Relaxed structures: Sb2CrO2Se3

In Sb2CrO2Se3, every Se atom was replaced by S or Te. Each began in the structure of Sb2CrO2Se3, and the atoms and the lattice relaxed within its symmetry.

Sb2CrO2Se3 (I4/mmm), spin-polarized, relaxed in r2SCAN (our DFT code):
{"group": "I4/mmm", "cell": {"a": 3.713, "c": 20.805}, "sites": [["Cr", "2a", 0, 0, 0], ["O", "4d", 0, 0.5, 0.25], ["Sb", "4e", 0, 0, 0.3113], ["Se", "2b", 0, 0, 0.5], ["Se", "4e", 0, 0, 0.1192]]}

Sb2CrO2Se3 (I4/mmm), spin-polarized, relaxed in PBEsol (our DFT code):
{"group": "I4/mmm", "cell": {"a": 3.692, "c": 20.526}, "sites": [["Cr", "2a", 0, 0, 0], ["O", "4d", 0, 0.5, 0.25], ["Sb", "4e", 0, 0, 0.3124], ["Se", "2b", 0, 0, 0.5], ["Se", "4e", 0, 0, 0.1174]]}

Sb2CrO2Se3 (I4/mmm), spin-polarized, relaxed in BEEF-vdW (VASP):
{"group": "I4/mmm", "cell": {"a": 3.782, "c": 21.086}, "sites": [["Cr", "2a", 0, 0, 0], ["O", "4d", 0, 0.5, 0.25], ["Sb", "4e", 0, 0, 0.3106], ["Se", "2b", 0, 0, 0.5], ["Se", "4e", 0, 0, 0.1171]]}

Sb2CrO2Se3 (I4/mmm), spin-polarized, relaxed in HSE06 (our DFT code):
{"group": "I4/mmm", "cell": {"a": 3.695, "c": 20.757}, "sites": [["Cr", "2a", 0, 0, 0], ["O", "4d", 0, 0.5, 0.25], ["Sb", "4e", 0, 0, 0.3112], ["Se", "2b", 0, 0, 0.5], ["Se", "4e", 0, 0, 0.1196]]}

Sb2CrO2Se3 (I4/mmm), spin-polarized, relaxed in HISS (our DFT code):
{"group": "I4/mmm", "cell": {"a": 3.684, "c": 20.639}, "sites": [["Cr", "2a", 0, 0, 0], ["O", "4d", 0, 0.5, 0.25], ["Sb", "4e", 0, 0, 0.3109], ["Se", "2b", 0, 0, 0.5], ["Se", "4e", 0, 0, 0.1207]]}

Sb2CrO2S3 (I4/mmm), spin-polarized, relaxed in r2SCAN (our DFT code):
{"group": "I4/mmm", "cell": {"a": 3.61, "c": 19.676}, "sites": [["Cr", "2a", 0, 0, 0], ["O", "4d", 0, 0.5, 0.25], ["S", "2b", 0, 0, 0.5], ["S", "4e", 0, 0, 0.1196], ["Sb", "4e", 0, 0, 0.3162]]}

Sb2CrO2S3 (I4/mmm), spin-polarized, relaxed in PBEsol (our DFT code):
{"group": "I4/mmm", "cell": {"a": 3.592, "c": 19.314}, "sites": [["Cr", "2a", 0, 0, 0], ["O", "4d", 0, 0.5, 0.25], ["S", "2b", 0, 0, 0.5], ["S", "4e", 0, 0, 0.118], ["Sb", "4e", 0, 0, 0.3179]]}

Sb2CrO2S3 (I4/mmm), spin-polarized, relaxed in BEEF-vdW (VASP):
{"group": "I4/mmm", "cell": {"a": 3.664, "c": 19.816}, "sites": [["Cr", "2a", 0, 0, 0], ["O", "4d", 0, 0.5, 0.25], ["S", "2b", 0, 0, 0.5], ["S", "4e", 0, 0, 0.1176], ["Sb", "4e", 0, 0, 0.3163]]}

Sb2CrO2S3 (I4/mmm), spin-polarized, relaxed in HSE06 (our DFT code):
{"group": "I4/mmm", "cell": {"a": 3.593, "c": 19.61}, "sites": [["Cr", "2a", 0, 0, 0], ["O", "4d", 0, 0.5, 0.25], ["S", "2b", 0, 0, 0.5], ["S", "4e", 0, 0, 0.1205], ["Sb", "4e", 0, 0, 0.3162]]}

Sb2CrO2S3 (I4/mmm), spin-polarized, relaxed in HISS (our DFT code):
{"group": "I4/mmm", "cell": {"a": 3.579, "c": 19.56}, "sites": [["Cr", "2a", 0, 0, 0], ["O", "4d", 0, 0.5, 0.25], ["S", "2b", 0, 0, 0.5], ["S", "4e", 0, 0, 0.1211], ["Sb", "4e", 0, 0, 0.3157]]}

Sb2CrO2Te3 (I4/mmm), spin-polarized, unstable to distortion according to a learned potential, relaxed in r2SCAN (our DFT code):
{"group": "I4/mmm", "cell": {"a": 3.901, "c": 22.556}, "sites": [["Cr", "2a", 0, 0, 0], ["O", "4d", 0, 0.5, 0.25], ["Sb", "4e", 0, 0, 0.3032], ["Te", "2b", 0, 0, 0.5], ["Te", "4e", 0, 0, 0.1188]]}

Sb2CrO2Te3 (I4/mmm), spin-polarized, unstable to distortion according to a learned potential, relaxed in PBEsol (our DFT code):
{"group": "I4/mmm", "cell": {"a": 3.853, "c": 22.236}, "sites": [["Cr", "2a", 0, 0, 0], ["O", "4d", 0, 0.5, 0.25], ["Sb", "4e", 0, 0, 0.3046], ["Te", "2b", 0, 0, 0.5], ["Te", "4e", 0, 0, 0.1175]]}

Sb2CrO2Te3 (I4/mmm), spin-polarized, unstable to distortion according to a learned potential, relaxed in BEEF-vdW (VASP):
{"group": "I4/mmm", "cell": {"a": 3.947, "c": 22.958}, "sites": [["Cr", "2a", 0, 0, 0], ["O", "4d", 0, 0.5, 0.25], ["Sb", "4e", 0, 0, 0.3027], ["Te", "2b", 0, 0, 0.5], ["Te", "4e", 0, 0, 0.1175]]}

Sb2CrO2Te3 (I4/mmm), spin-polarized, unstable to distortion according to a learned potential, relaxed in HSE06 (our DFT code):
{"group": "I4/mmm", "cell": {"a": 3.885, "c": 22.484}, "sites": [["Cr", "2a", 0, 0, 0], ["O", "4d", 0, 0.5, 0.25], ["Sb", "4e", 0, 0, 0.303], ["Te", "2b", 0, 0, 0.5], ["Te", "4e", 0, 0, 0.1188]]}

Sb2CrO2Te3 (I4/mmm), spin-polarized, unstable to distortion according to a learned potential, relaxed in HISS (our DFT code):
{"group": "I4/mmm", "cell": {"a": 3.882, "c": 22.493}, "sites": [["Cr", "2a", 0, 0, 0], ["O", "4d", 0, 0.5, 0.25], ["Sb", "4e", 0, 0, 0.3024], ["Te", "2b", 0, 0, 0.5], ["Te", "4e", 0, 0, 0.1192]]}

Sb2CrO2Te3 (I4/mmm), held on the lattice of Sb2CrO2Se3, spin-polarized, relaxed in r2SCAN (our DFT code):
{"group": "I4/mmm", "cell": {"a": 3.713, "c": 20.807}, "sites": [["Cr", "2a", 0, 0, 0], ["O", "4d", 0, 0.5, 0.25], ["Sb", "4e", 0, 0, 0.3085], ["Te", "2b", 0, 0, 0.5], ["Te", "4e", 0, 0, 0.1204]]}

Sb2CrO2Te3 (I4/mmm), held on the lattice of Sb2CrO2Se3, spin-polarized, relaxed in PBEsol (our DFT code):
{"group": "I4/mmm", "cell": {"a": 3.692, "c": 20.525}, "sites": [["Cr", "2a", 0, 0, 0], ["O", "4d", 0, 0.5, 0.25], ["Sb", "4e", 0, 0, 0.3095], ["Te", "2b", 0, 0, 0.5], ["Te", "4e", 0, 0, 0.1197]]}

Sb2CrO2Te3 (I4/mmm), held on the lattice of Sb2CrO2Se3, spin-polarized, relaxed in BEEF-vdW (VASP):
{"group": "I4/mmm", "cell": {"a": 3.782, "c": 21.088}, "sites": [["Cr", "2a", 0, 0, 0], ["O", "4d", 0, 0.5, 0.25], ["Sb", "4e", 0, 0, 0.308], ["Te", "2b", 0, 0, 0.5], ["Te", "4e", 0, 0, 0.1196]]}

Sb2CrO2Te3 (I4/mmm), held on the lattice of Sb2CrO2Se3, spin-polarized, relaxed in HSE06 (our DFT code):
{"group": "I4/mmm", "cell": {"a": 3.695, "c": 20.756}, "sites": [["Cr", "2a", 0, 0, 0], ["O", "4d", 0, 0.5, 0.25], ["Sb", "4e", 0, 0, 0.3083], ["Te", "2b", 0, 0, 0.5], ["Te", "4e", 0, 0, 0.1205]]}

Sb2CrO2Te3 (I4/mmm), held on the lattice of Sb2CrO2Se3, spin-polarized, relaxed in HISS (our DFT code):
{"group": "I4/mmm", "cell": {"a": 3.683, "c": 20.639}, "sites": [["Cr", "2a", 0, 0, 0], ["O", "4d", 0, 0.5, 0.25], ["Sb", "4e", 0, 0, 0.3081], ["Te", "2b", 0, 0, 0.5], ["Te", "4e", 0, 0, 0.1213]]}
